Relaxed structures: amorphous Zr38Al37Y25 oxynitride with 25% N

A learned potential made each cell by melting and quenching, and DFT then relaxed it at 0 K.

A cell of the glass, with its volume free (Al15N15O45Y10Zr15), relaxed in r2SCAN+rVV10:
100
Lattice="10.729 0 0 0 10.729 0 0 0 10.729" pbc="T T T"
N 2.669 5.375 0.009
O 10.541 3.78 0.142
O 8.733 2.064 0.536
Zr 8.516 4.269 0.604
N 1.797 8.042 0.78
Y 6.522 1.491 0.98
O 5.159 5.841 0.965
Zr 10.507 7.321 1.058
O 0.183 10.568 1.212
N 4.365 9.955 1.301
O 7.384 10.164 1.314
N 2.458 1.417 1.449
Y 0.288 2.069 1.489
O 4.923 3.083 1.531
O 9.091 6.028 1.563
Zr 2.325 10.024 1.695
Zr 2.992 6.395 1.82
Al 5.5 4.624 2.221
O 7.228 4.608 2.251
Zr 5.885 8.971 2.348
O 9.647 3.713 2.605
O 7.605 7.992 2.771
Y 9.06 10.049 2.771
Al 7.891 6.233 2.932
O 7.576 1.48 2.979
N 1.294 6.069 2.979
Y 3.386 2.652 3.14
O 4.446 7.619 3.104
O 10.296 8.258 3.09
O 4.117 5.045 3.271
O 1.281 3.127 3.363
O 10.208 1.247 3.508
Al 0.201 4.635 3.482
Al 8.869 2.49 3.573
O 2.212 9.075 3.558
Al 1.09 7.734 3.854
O 5.749 10.172 4.009
O 6.539 6.047 4.206
O 9.042 6.115 4.314
O 5.175 2.772 4.526
Al 4.89 6.58 4.497
O 2.496 1.046 4.558
Al 0.857 1.751 4.573
Y 6.609 1.239 4.931
Al 9.495 7.822 4.983
Y 3.705 9.935 5.031
O 8.364 2.768 5.205
O 0.03 4.27 5.193
N 8.962 9.641 5.263
Al 7.756 5.745 5.594
N 0.552 7.506 5.599
O 5.2 8.001 5.791
O 3.907 5.861 5.885
Zr 4.697 3.84 6.149
O 2.731 3.39 6.207
Y 1.636 5.418 6.214
N 0.191 1.465 6.314
O 8.137 7.388 6.264
O 6.436 4.885 6.384
O 4.712 0.836 6.578
Zr 9.737 3.325 6.729
Zr 6.932 8.959 6.709
O 2.402 9.799 6.725
O 7.361 0.26 6.851
Zr 9.594 10.694 6.875
Al 1.352 8.422 6.996
O 8.739 5.146 7.077
Y 2.428 1.436 7.224
Zr 4.334 7.211 7.642
O 0.471 4.401 7.786
N 2.261 7.066 7.935
O 10.686 9.084 7.925
N 5.325 3.134 7.981
N 8.245 2.538 8.102
O 5.275 9.16 8.094
Zr 5.991 1.264 8.166
Zr 7.118 4.404 8.316
Y 9.347 7.033 8.486
O 7.891 8.759 8.483
N 5.444 5.855 8.767
O 10.091 0.651 9.122
N 2.469 2.708 9.313
Al 8.67 1.558 9.572
Zr 1.212 4.323 9.647
O 7.308 0.363 9.706
O 8.281 5.52 9.705
O 4.747 1.11 9.92
O 0.347 6.472 9.855
Al 2.162 7.037 9.863
O 3.917 7.669 9.862
N 2.401 10.336 9.925
Zr 4.39 9.665 10.011
Zr 0.317 9.867 9.966
Y 4.481 3.942 10.06
Al 5.484 6.829 10.299
Al 7.73 9.334 10.315
Al 2.928 1.35 10.416
O 6.755 3.485 10.369
O 6.281 8.323 10.727
N 9.446 8.626 10.654

A cell of the glass, with its volume free (Al15N15O45Y10Zr15), relaxed in r2SCAN+rVV10:
100
Lattice="10.6982 0 0 0 10.6982 0 0 0 10.6982" pbc="T T T"
O 2.615 7.593 0.114
O 0.288 9.136 0.105
O 5.411 7.932 0.498
O 7.514 5.871 0.645
O 10.172 6.672 0.593
O 0.377 1.335 0.655
Al 0.962 7.557 0.691
N 7.922 2.833 0.808
Zr 3.59 3.702 0.832
O 3.044 1.65 1.147
Al 9.238 1.449 1.195
Zr 9.173 4.517 1.158
N 1.281 4.36 1.296
Al 6.731 7.255 1.458
O 5.871 0.566 1.804
Zr 3.82 7.667 1.889
N 3.239 9.658 1.877
O 5.347 3.738 1.963
Al 4.099 0.567 2.121
O 3.502 5.59 2.115
O 7.725 8.581 2.168
Zr 1.154 2.395 2.31
O 9.828 2.742 2.452
N 1.519 7.551 2.525
O 8.449 0.557 2.65
Y 9.803 7.843 2.731
Al 7.023 10.173 2.663
O 10.069 5.627 2.846
Y 6.963 2.504 2.957
N 5.678 7.033 2.997
O 2.748 3.382 3.224
Zr 1.606 5.443 3.209
O 0.903 0.846 3.528
Zr 5.054 5.08 3.481
Zr 1.954 9.728 3.647
O 7.631 4.508 3.78
N 3.636 0.76 3.868
O 10.644 9.214 4.158
N 6.265 9.828 4.346
Al 3.561 2.437 4.537
O 0.463 3.993 4.486
Y 9.657 0.879 4.599
O 8.687 7.254 4.628
Zr 6.713 7.851 4.643
Zr 9.312 5.233 4.681
O 3.343 5.727 4.653
N 4.993 3.52 4.858
Al 4.547 10.275 4.899
N 3.324 8.795 4.998
O 7.548 1.795 5.121
O 0.901 6.492 5.218
Al 2.613 7.162 5.576
O 6.037 6.011 5.653
O 8.844 10.078 5.929
O 2.698 3.088 6.075
Al 0.936 3.377 6.066
Y 6.779 3.632 6.196
Al 3.881 4.586 6.158
Zr 10.324 8.749 6.23
O 1.018 10.378 6.173
O 8.919 4.139 6.258
O 10.597 1.995 6.435
Y 6.889 0.14 6.591
N 4.493 0.353 6.606
O 6.678 8.338 6.839
O 2.96 5.937 7.027
O 1.691 7.998 7.004
Al 0.897 6.261 7.185
Al 6.463 6.631 7.229
O 9.925 6.988 7.207
Zr 2.894 9.856 7.176
O 0.605 4.479 7.41
O 4.921 4.041 7.546
Al 0.355 0.602 7.595
Zr 9.369 3.312 8.098
O 7.553 5.578 8.122
Y 3.895 2.155 8.238
O 10.153 9.83 8.189
N 7.442 2.625 8.266
N 2.016 0.541 8.62
O 5.339 6.7 8.562
O 6.316 0.123 8.822
N 3.725 8.925 8.834
O 10.357 1.725 8.862
Zr 3.313 6.923 8.933
O 1.157 6.487 9.022
Y 6.03 8.781 9.24
Y 9.188 6.621 9.254
N 2.315 3.121 9.618
Y 6.023 4.729 9.561
O 8.214 8.474 9.726
Al 1.15 1.744 9.789
N 9.765 4.388 9.849
Al 9.502 9.695 9.846
Zr 6.974 1.642 9.988
Zr 1.11 4.672 9.956
O 5.13 2.691 10.095
O 3.87 5.255 10.17
Y 2.434 9.88 10.459
O 8.638 0.337 10.61

A cell of the glass, with its volume free (Al15N15O45Y10Zr15), relaxed in r2SCAN+rVV10:
100
Lattice="10.9979 0 0 0 10.9979 0 0 0 10.9979" pbc="T T T"
O 9.214 4.587 0.026
Y 5.008 5.249 0.448
N 3.536 8.558 0.43
Al 0.563 2.487 0.518
Y 8.023 6.527 0.53
O 8.078 1.137 0.604
O 4.448 1.277 0.571
Zr 2.351 10.46 0.612
Al 1.684 5.496 0.664
Zr 8.109 10.024 0.901
Zr 6.257 2.14 0.967
O 6.115 9.765 0.982
O 1.801 1.355 1.103
O 8.952 8.258 1.301
O 3.251 5.801 1.407
Al 9.081 4.014 1.745
N 0.906 6.826 1.654
O 10.073 10.702 1.721
O 6.171 6.494 1.785
Zr 10.935 8.695 1.831
O 5.077 3.583 1.995
N 10.537 2.864 2.094
Zr 3.069 7.707 2.163
Y 3.505 2.07 2.517
O 7.87 2.871 2.502
O 8.625 5.519 2.496
N 1.785 9.439 2.524
Zr 9.212 1.175 2.716
O 5.75 1.376 2.924
O 7.736 10.729 2.893
O 2.223 3.879 2.956
Zr 5.706 10.341 3.336
Al 0.562 3.612 3.439
Al 5.807 6.817 3.436
O 3.745 0.038 3.503
Al 0.797 6.634 3.504
N 4.638 8.307 3.507
O 10.598 7.936 3.745
O 10.942 5.193 3.927
Y 6.183 3.208 4.089
Al 2.274 10.289 4.052
O 5.16 5.341 4.326
N 2.452 6.62 4.28
Y 9.009 6.457 4.442
O 7.08 7.484 4.449
Zr 3.214 4.706 4.609
O 9.512 0.763 4.778
O 3.882 2.74 4.782
O 1.422 0.538 4.95
Al 3.613 7.841 4.967
O 0.94 3.213 5.129
N 6.453 10.316 5.33
O 2.362 9.084 5.447
Al 7.953 0.471 5.631
Al 6.454 8.524 5.769
Al 10.884 0.323 5.851
N 7.079 2.127 5.941
N 9.062 4.67 5.919
Zr 0.023 4.84 6.201
O 10.951 6.885 6.154
Zr 2.398 2.075 6.337
O 4.803 7.877 6.275
Al 0.791 8.41 6.284
O 10.576 9.672 6.399
O 2.665 4.49 6.632
Al 8.039 3.463 6.857
N 3.891 0.895 7.135
O 0.401 1.395 7.122
O 7.384 7.878 7.113
Zr 5.95 0.737 7.322
O 8.248 10.997 7.36
Y 3.559 9.628 7.508
O 1.547 8.494 7.872
O 9.195 2.763 8.102
N 7.233 4.637 8.143
Y 5.847 6.542 8.089
Y 9.004 8.858 8.088
N 0.183 4.439 8.239
O 5.622 9.935 8.396
Al 0.084 2.547 8.45
O 2.065 2.555 8.483
Zr 2.408 4.572 8.754
O 3.998 7.784 8.867
Zr 9.252 4.949 9.002
N 6.192 1.756 9.121
Al 6.132 3.614 9.184
N 4.399 4.352 9.262
O 9.109 6.895 9.322
Y 8.544 1.119 9.395
Y 3.781 1.531 9.472
N 3.101 10.358 9.669
Zr 2.109 8.143 9.763
O 8.509 9.948 9.915
O 1.881 6.171 9.985
O 10.707 1.885 10.072
O 6.228 7.181 10.16
Zr 5.148 9.009 10.239
O 6.662 3.849 10.907
O 0.807 9.276 10.927
O 1.521 3.884 10.991

A cell of the glass, with its volume free (Al15N15O45Y10Zr15), relaxed in r2SCAN+rVV10:
100
Lattice="10.7622 0 0 0 10.7622 0 0 0 10.7622" pbc="T T T"
Zr 0.056 1.57 0.105
N 4.421 5.412 0.128
Zr 3.13 3.677 0.278
O 4.808 8.09 0.471
O 5.221 2.906 0.644
N 7.647 8.982 0.763
Al 8.52 10.627 0.852
N 1.901 1.891 1.046
O 9.916 5.876 1.227
O 7.152 6.268 1.2
O 1.455 4.55 1.292
O 2.747 10.165 1.286
O 10.23 10.638 1.36
O 9.733 2.664 1.611
O 2.876 7.115 1.806
Zr 8.351 4.657 1.872
Y 4.975 6.325 2.111
O 7.732 0.676 2.241
Zr 0.928 6.379 2.19
Al 2.757 0.895 2.331
Al 2.628 8.792 2.317
Al 5.282 2.863 2.445
Al 7.628 7.733 2.427
Y 5.796 10.36 2.514
O 4.14 4.232 2.678
N 7.014 3.329 2.921
N 4.407 1.341 3.014
Al 8.507 2.112 3.014
Y 0.692 3.094 2.987
O 5.969 8.126 2.978
O 1.088 8.375 3.176
O 8.803 8.691 3.531
Y 10.45 10.235 3.454
N 8.036 6.163 3.627
O 3.621 9.267 3.634
O 1.59 0.861 3.669
O 9.364 3.765 3.694
N 1.288 5.187 3.89
O 9.52 1.299 4.338
O 3.992 6.793 4.53
Al 5.027 8.356 4.566
Zr 7.62 4.442 4.745
O 5.821 10.153 4.661
Y 3.607 4.63 4.767
Y 3.84 0.585 5.228
Zr 8.498 7.536 5.232
Y 2.129 8.005 5.248
O 5.724 4.445 5.378
Al 0.603 5.314 5.565
N 6.469 7.789 5.671
O 10.738 6.937 5.919
O 7.626 2.691 5.979
O 3.927 9.158 6.035
O 3.736 2.743 6.131
O 10.248 4.153 6.242
Zr 9.618 2.1 6.321
O 2.127 4.984 6.525
O 8.453 9.222 6.533
O 0.95 1.731 6.573
O 8.028 5.714 6.587
O 0.954 9.388 6.603
O 5.508 0.89 6.737
Zr 6.364 9.733 6.684
Zr 5.711 2.889 6.905
Zr 6.142 6.632 7.353
Al 0.979 0.168 7.492
O 9.825 0.502 7.507
Al 9.25 4.838 7.587
O 2.702 7.361 7.569
O 2.854 0.039 7.772
Al 3.16 5.665 7.824
Al 3.539 9.039 7.787
Y 2.171 2.97 7.855
N 4.909 5.075 7.907
O 8.988 3.173 8.142
N 5.321 8.469 8.144
Al 8.853 9.969 8.111
Y 0.468 7.74 8.186
O 7.215 10.252 8.598
N 9.984 5.952 8.767
N 6.355 2.795 8.929
O 9.648 8.84 9.131
O 7.046 6.541 9.197
N 2.35 5.045 9.342
O 0.899 0.368 9.359
N 3.478 2.204 9.509
Al 8.079 2.625 9.538
O 2.947 8.993 9.504
O 0.49 3.094 9.611
Zr 6.052 4.822 9.927
Zr 2.811 0.245 10.05
Al 5.223 1.854 9.975
Zr 6.001 9.119 10.029
Zr 0.429 5.092 10.159
O 8.698 1.141 10.311
Zr 3.045 7.09 10.398
Y 8.818 7.225 10.384
O 5.11 0.159 10.503
O 7.987 4.053 10.648
N 1.03 7.119 10.678

A cell of the glass, with its volume free (Al15N15O47Y10Zr16), relaxed in r2SCAN+rVV10:
103
Lattice="10.9336 0 0 0 10.9336 0 0 0 10.9336" pbc="T T T"
O 3.346 3.051 0.085
O 5.58 6.709 0.052
O 8.12 6.969 0.139
O 9.826 9.074 0.215
Zr 8.224 10.47 0.318
O 8.42 4.467 0.447
Al 1.792 6.599 0.401
Al 10.517 1.579 0.474
N 0.067 3.338 0.475
O 2.758 8.131 0.484
O 5.874 4.109 0.948
O 8.85 1.983 1.13
O 5.206 1.404 1.238
Y 4.88 8.526 1.237
Y 1.167 9.604 1.189
Zr 9.769 7.315 1.345
Zr 1.854 3.473 1.439
N 2.703 5.282 1.371
Zr 7.008 5.75 1.486
O 10.647 0.337 1.75
O 0.823 7.449 2.045
Zr 9.646 3.875 2.071
N 7.637 10.728 2.299
O 8.914 5.749 2.538
Al 5.946 0.511 2.564
Y 4.8 3.334 2.724
O 6.537 7.443 2.688
O 2.734 2.203 2.872
O 3.732 7.573 2.99
O 9.331 8.494 3.036
O 2.439 10.234 2.986
O 0.595 4.252 3.06
Zr 9.281 0.803 3.277
N 5.258 9.907 3.275
O 6.4 4.824 3.365
Y 2.04 6.127 3.401
O 6.001 1.856 3.736
N 9.03 2.8 3.744
Zr 7.251 9.106 3.742
Al 2.081 0.839 3.788
Al 3.639 9.172 3.84
O 0.341 1.12 4.201
O 3.8 4.76 4.373
Y 5.271 6.584 4.512
Al 9.979 8.816 4.645
Zr 7.788 4.275 4.849
N 8.876 10.336 4.956
Y 0.111 3.223 5.1
N 0.657 9.287 5.283
O 2.415 0.8 5.524
O 9.64 4.804 5.526
O 1.064 6.489 5.549
N 3.558 8.332 5.508
O 9.257 7.552 5.713
N 6.539 8.57 5.683
Y 6.109 1.293 5.826
N 6.918 5.816 5.892
Al 3.507 4.005 5.979
Al 1.813 8.109 6.001
Zr 0.456 0.164 6.173
Al 10.321 6.246 6.164
O 1.785 4.016 6.273
O 4.252 2.464 6.369
O 7.026 3.2 6.385
Al 4.934 9.043 6.483
O 10.203 1.893 6.693
O 4.687 10.784 6.686
Al 7.501 7.342 6.78
Al 8.472 9.87 6.771
Al 3.394 1.027 7.091
N 4.044 5.186 7.342
N 7.392 0.269 7.404
Zr 6.06 4.78 7.529
O 1.635 7.762 7.733
O 10.066 10.368 7.687
Zr 1.926 5.559 7.789
O 1.811 0.522 7.898
O 10.469 6.046 7.919
O 8.371 8.46 7.914
Zr 8.935 1.393 8.236
O 5.045 8.76 8.245
O 6.846 6.504 8.422
O 4.344 1.132 8.841
Zr 5.995 10.609 8.926
O 1.144 4.165 8.963
Y 10.408 8.153 8.966
O 8.785 3.279 9.1
O 5.964 3.794 9.31
Y 3.104 8.486 9.27
Al 0.935 0.208 9.378
O 2.708 6.297 9.649
Zr 10.359 4.653 9.741
O 10.264 0.842 9.827
O 1.119 9.461 9.762
Al 6.869 7.51 9.9
N 7.383 0.974 9.952
Y 4.269 4.895 10.378
N 6.803 9.282 10.435
Zr 7.279 2.928 10.607
O 4.211 10.068 10.615
N 0.007 6.428 10.68
Zr 3.758 1.093 10.752
O 1.69 0.813 10.923

A cell of the glass, with its volume free (Al15N15O45Y10Zr15), relaxed in r2SCAN+rVV10:
100
Lattice="10.9961 0 0 0 10.9961 0 0 0 10.9961" pbc="T T T"
O 1.365 0.586 0.026
N 7.233 3.625 0.011
O 2.726 3.164 0.124
Y 4.012 7.119 0.083
O 3.942 0.353 0.273
Zr 6.673 9.746 0.345
O 7.276 0.77 0.39
O 1.93 6.266 0.415
Zr 9.274 3.855 0.498
Y 9.944 0.515 0.722
Zr 8.687 7.576 0.885
Zr 6.408 5.302 0.96
O 1.802 9.264 1.018
Al 2.535 10.858 1.23
O 8.724 9.651 1.271
O 10.72 7.318 1.405
O 4.422 5.177 1.516
N 6.67 7.636 1.505
N 8.56 5.479 1.662
N 9.204 2.427 2.013
O 3.546 7.668 2.197
Zr 1.548 7.594 2.348
O 6.159 10.222 2.329
Y 7.035 1.209 2.545
O 10.758 0.352 2.82
O 2.782 0.653 2.752
Y 3.267 2.926 2.964
O 5.39 2.387 3.126
O 6.317 5.196 3.346
O 2.054 5.843 3.444
Zr 4.317 6.08 3.39
Zr 6.559 8.524 3.492
Zr 10.11 2.073 3.71
O 0.882 3.193 3.731
Zr 8.363 5.581 3.666
O 0.805 8.624 3.949
O 8.273 7.543 4.146
Al 0.151 10.248 4.136
O 8.326 1.191 4.415
Al 0.927 4.866 4.409
Al 2.885 0.384 4.468
N 5.117 7.578 4.534
O 4.079 4.494 4.667
N 10.264 5.589 4.659
Y 6.017 3.399 4.946
O 3.22 2.027 5.025
O 8.121 3.994 5.031
O 9.695 9.821 4.99
O 6.804 9.945 5.14
N 1.136 0.391 5.226
N 3.591 10.01 5.494
Al 8.336 10.765 5.453
Y 10.153 7.75 5.632
Al 4.093 8.156 5.915
O 1.574 4.325 5.99
Al 5.35 10.305 6.165
Zr 1.363 2.291 6.331
Zr 9.546 4.63 6.49
O 2.984 6.923 6.565
N 5.739 0.991 6.695
N 10.356 2.721 6.721
Y 3.453 4.764 6.858
Zr 1.926 10.35 6.871
O 5.382 3.767 7.124
O 8.64 0.024 7.204
O 0.851 8.797 7.224
N 10.779 6.178 7.33
N 5.106 8.816 7.35
Al 4.786 2.161 7.66
N 8.104 5.677 7.701
O 3.043 2.503 7.807
O 8.888 8.279 7.774
Al 7.1 0.737 7.854
O 0.929 0.878 7.924
Zr 1.514 6.898 8.07
Zr 9.849 1.561 8.4
Al 9.486 6.714 8.535
N 7.805 2.191 8.645
Y 6.646 7.592 8.566
O 3.069 10.668 8.679
Y 6.789 4.351 8.784
Al 4.159 9.27 8.848
Al 8.662 9.692 8.806
O 2.394 5.214 8.939
O 7.027 10.429 9.062
O 2.835 8.161 9.305
O 5.139 2.032 9.44
O 0.244 7.599 9.62
O 10.004 10.552 9.561
Y 1.111 9.61 9.872
Zr 3.043 1.539 9.98
N 5.816 6.012 10.024
O 7.99 8.496 10.136
Al 6.832 2.001 10.229
O 5.168 8.877 10.232
O 10.025 2.244 10.272
O 9.328 6.224 10.274
Al 1.957 4.633 10.592
O 0.207 4.595 10.881
Al 0.101 6.384 10.936
